Relaxed structures from a DFT study of RuCp2 adsorbed on Si(100)-(2×1), with one OH and one H on each dimer, and every OH on the same side of the row

They can include metastable forms and reference structures, such as a clean host or a free molecule. Learned potentials proposed many of the starting structures, and made any amorphous part.

A slab (C10H34O4RuSi56), relaxed in r2SCAN+rVV10 with the first 32 atoms held:
105
Lattice="10.8715 0 0 0 10.8715 0 0 0 32" pbc="T T F"
H 0.806 0.806 5.006
H 6.239 0.804 5
H 1.912 1.912 5.006
H 7.35 1.914 5
H 3.524 3.524 5.006
H 8.957 3.522 5
H 4.63 4.63 5.006
H 10.068 4.632 5
H 0.804 6.239 5
H 6.242 6.242 5.006
H 7.348 7.348 5.006
H 1.914 7.35 5
H 3.522 8.957 5
H 8.959 8.959 5.006
H 4.632 10.068 5
H 10.066 10.066 5.006
Si 0 0 5.928
Si 5.436 0 5.928
Si 2.718 2.718 5.928
Si 8.154 2.718 5.928
Si 0 5.436 5.928
Si 5.436 5.436 5.928
Si 2.718 8.154 5.928
Si 8.154 8.154 5.928
Si 4.077 1.359 7.287
Si 9.513 1.359 7.287
Si 1.359 4.077 7.287
Si 6.795 4.077 7.287
Si 4.077 6.795 7.287
Si 9.513 6.795 7.287
Si 1.359 9.513 7.287
Si 6.795 9.513 7.287
Si 8.129 0.021 8.644
Si 5.45 2.689 8.644
Si 10.852 2.743 8.644
Si 8.183 5.421 8.643
Si 2.693 5.456 8.644
Si 0.015 8.125 8.643
Si 5.415 8.179 8.644
Si 2.747 10.857 8.644
Si 1.372 1.373 9.923
Si 4.064 4.064 9.923
Si 6.809 6.809 9.921
Si 9.498 9.498 9.921
Si 6.786 1.352 10.08
Si 9.521 4.086 10.079
Si 1.35 6.787 10.079
Si 4.085 9.522 10.08
Si 5.47 5.406 11.197
Si 0.03 10.838 11.197
Si 2.707 2.729 11.286
Si 8.141 8.167 11.285
Si 8.158 2.716 11.45
Si 0.004 5.433 11.504
Si 2.72 8.15 11.45
Si 5.442 10.866 11.505
Si 9.596 1.26 12.628
Si 4.176 6.711 12.629
Si 4.008 1.428 12.747
Si 6.742 4.14 12.714
Si 9.442 6.866 12.747
Si 1.296 9.566 12.714
Si 1.418 4.018 12.809
Si 6.855 9.452 12.811
Si 2.206 0.489 13.935
Si 0.45 2.162 13.935
Si 4.948 3.23 13.935
Si 3.275 4.987 13.936
Si 7.639 5.937 13.944
Si 10.371 8.669 13.943
Si 5.894 7.619 13.96
Si 8.689 10.414 13.959
H 2.552 0.105 15.339
H 5.332 2.885 15.339
H 7.991 5.549 15.344
H 10.759 8.317 15.344
O 10.626 2.376 15.435
O 3.06 5.68 15.438
O 8.359 0.109 15.482
O 5.327 7.948 15.483
H 0.069 5.402 15.624
H 8.936 0.839 15.745
H 4.597 7.37 15.745
H 2.846 2.602 16.125
H 0.252 2.861 16.121
H 2.573 5.182 16.122
C 0.031 5.422 16.704
C 2.668 2.771 17.178
H 9.316 3.917 17.177
H 1.529 6.999 17.229
C 10.034 4.641 17.528
C 0.799 6.276 17.556
H 1.077 1.272 17.662
H 4.161 4.361 17.689
C 1.741 2.054 17.996
C 3.376 3.692 18.01
Ru 1.241 4.189 18.067
C 10.268 5.01 18.886
C 0.406 6.02 18.903
C 1.877 2.534 19.332
C 2.886 3.544 19.341
H 9.768 4.597 19.748
H 0.804 6.504 19.78
H 1.314 2.192 20.187
H 3.22 4.1 20.203

A slab (C10H34O4RuSi56), relaxed in r2SCAN+rVV10 with the first 32 atoms held:
105
Lattice="10.8715 0 0 0 10.8715 0 0 0 32" pbc="T T F"
H 0.806 0.806 5.006
H 6.239 0.804 5
H 1.912 1.912 5.006
H 7.35 1.914 5
H 3.524 3.524 5.006
H 8.957 3.522 5
H 4.63 4.63 5.006
H 10.068 4.632 5
H 0.804 6.239 5
H 6.242 6.242 5.006
H 7.348 7.348 5.006
H 1.914 7.35 5
H 3.522 8.957 5
H 8.959 8.959 5.006
H 4.632 10.068 5
H 10.066 10.066 5.006
Si 0 0 5.928
Si 5.436 0 5.928
Si 2.718 2.718 5.928
Si 8.154 2.718 5.928
Si 0 5.436 5.928
Si 5.436 5.436 5.928
Si 2.718 8.154 5.928
Si 8.154 8.154 5.928
Si 4.077 1.359 7.287
Si 9.513 1.359 7.287
Si 1.359 4.077 7.287
Si 6.795 4.077 7.287
Si 4.077 6.795 7.287
Si 9.513 6.795 7.287
Si 1.359 9.513 7.287
Si 6.795 9.513 7.287
Si 8.129 0.023 8.642
Si 5.447 2.702 8.648
Si 10.851 2.742 8.644
Si 8.178 5.417 8.643
Si 2.696 5.456 8.647
Si 0.028 8.121 8.64
Si 5.415 8.177 8.644
Si 2.744 10.852 8.643
Si 1.369 1.367 9.92
Si 4.067 4.078 9.942
Si 6.797 6.797 9.922
Si 9.512 9.5 9.903
Si 6.787 1.361 10.073
Si 9.518 4.083 10.079
Si 1.36 6.786 10.087
Si 4.078 9.513 10.08
Si 5.45 5.433 11.246
Si 8.167 8.147 11.241
Si 0.022 10.84 11.201
Si 2.708 2.718 11.277
Si 5.438 0 11.479
Si 8.152 2.721 11.458
Si 0.008 5.424 11.497
Si 2.729 8.143 11.476
Si 9.588 1.262 12.642
Si 4.011 1.422 12.744
Si 6.736 4.144 12.732
Si 4.163 6.725 12.73
Si 9.447 6.859 12.733
Si 6.873 9.441 12.72
Si 1.293 9.567 12.713
Si 1.417 4 12.79
Si 2.207 0.485 13.933
Si 0.448 2.158 13.941
Si 4.941 3.222 13.944
Si 7.648 5.944 13.946
Si 10.369 8.662 13.934
Si 8.668 10.385 13.921
Si 3.239 4.956 13.973
Si 5.941 7.666 13.962
H 2.558 0.097 15.334
H 5.324 2.857 15.344
H 8.018 5.574 15.348
H 10.738 8.31 15.34
O 10.626 2.372 15.44
O 2.917 5.545 15.481
O 5.485 8.121 15.492
O 8.223 10.868 15.453
H 8.776 0.704 15.806
H 10.864 5.329 15.756
H 6.026 8.806 15.895
H 2.81 2.563 16.138
H 0.255 2.841 16.136
H 2.432 4.997 16.123
C 10.848 5.33 16.836
C 2.634 2.688 17.197
H 9.257 3.832 17.315
H 1.52 6.864 17.354
H 1.058 1.156 17.625
C 9.99 4.542 17.664
C 0.775 6.157 17.685
H 4.105 4.279 17.759
C 1.717 1.93 17.988
C 3.339 3.581 18.061
Ru 1.203 4.058 18.149
C 10.257 4.883 19.023
C 0.408 5.88 19.035
C 1.857 2.354 19.343
C 2.857 3.372 19.388
H 9.772 4.46 19.889
H 0.835 6.341 19.913
H 1.302 1.972 20.186
H 3.19 3.896 20.271

A slab (H24O4Si56), relaxed in r2SCAN+rVV10 with the first 32 atoms held:
84
Lattice="10.8715 0 0 0 10.8715 0 0 0 28" pbc="T T F"
H 0.806 0.806 5.006
H 6.239 0.804 5
H 1.912 1.912 5.006
H 7.35 1.914 5
H 3.524 3.524 5.006
H 8.957 3.522 5
H 4.63 4.63 5.006
H 10.068 4.632 5
H 0.804 6.239 5
H 6.242 6.242 5.006
H 7.348 7.348 5.006
H 1.914 7.35 5
H 3.522 8.957 5
H 8.959 8.959 5.006
H 4.632 10.068 5
H 10.066 10.066 5.006
Si 0 0 5.928
Si 5.436 0 5.928
Si 2.718 2.718 5.928
Si 8.154 2.718 5.928
Si 0 5.436 5.928
Si 5.436 5.436 5.928
Si 2.718 8.154 5.928
Si 8.154 8.154 5.928
Si 4.077 1.359 7.287
Si 9.513 1.359 7.287
Si 1.359 4.077 7.287
Si 6.795 4.077 7.287
Si 4.077 6.795 7.287
Si 9.513 6.795 7.287
Si 1.359 9.513 7.287
Si 6.795 9.513 7.287
Si 8.13 0.022 8.644
Si 5.452 2.691 8.644
Si 10.851 2.743 8.644
Si 8.181 5.42 8.643
Si 2.694 5.457 8.644
Si 0.016 8.127 8.643
Si 5.415 8.178 8.644
Si 2.745 10.856 8.644
Si 1.368 1.37 9.923
Si 4.066 4.068 9.923
Si 6.805 6.806 9.922
Si 9.502 9.502 9.922
Si 6.789 1.354 10.079
Si 9.52 4.085 10.079
Si 1.351 6.788 10.079
Si 4.082 9.518 10.079
Si 5.464 5.41 11.209
Si 0.027 10.844 11.209
Si 2.709 2.728 11.275
Si 8.145 8.162 11.274
Si 8.158 2.718 11.456
Si 0.003 5.433 11.501
Si 2.718 8.15 11.456
Si 5.444 10.864 11.495
Si 9.591 1.265 12.65
Si 4.011 1.425 12.733
Si 6.743 4.142 12.722
Si 4.171 6.717 12.651
Si 9.441 6.867 12.742
Si 1.294 9.565 12.722
Si 1.421 4.016 12.797
Si 6.859 9.448 12.791
Si 2.22 0.488 13.932
Si 0.47 2.158 13.93
Si 4.949 3.217 13.933
Si 3.279 4.966 13.931
Si 7.645 5.939 13.948
Si 10.369 8.664 13.948
Si 5.905 7.629 13.96
Si 8.679 10.403 13.959
H 2.565 0.131 15.344
H 5.306 2.872 15.344
H 8.006 5.554 15.345
H 10.754 8.302 15.345
O 8.299 0.068 15.48
O 10.697 2.385 15.462
O 3.051 5.609 15.464
O 5.368 8.008 15.48
H 8.865 0.783 15.795
H 4.653 7.442 15.795
H 0.441 2.575 16.174
H 2.86 4.993 16.175
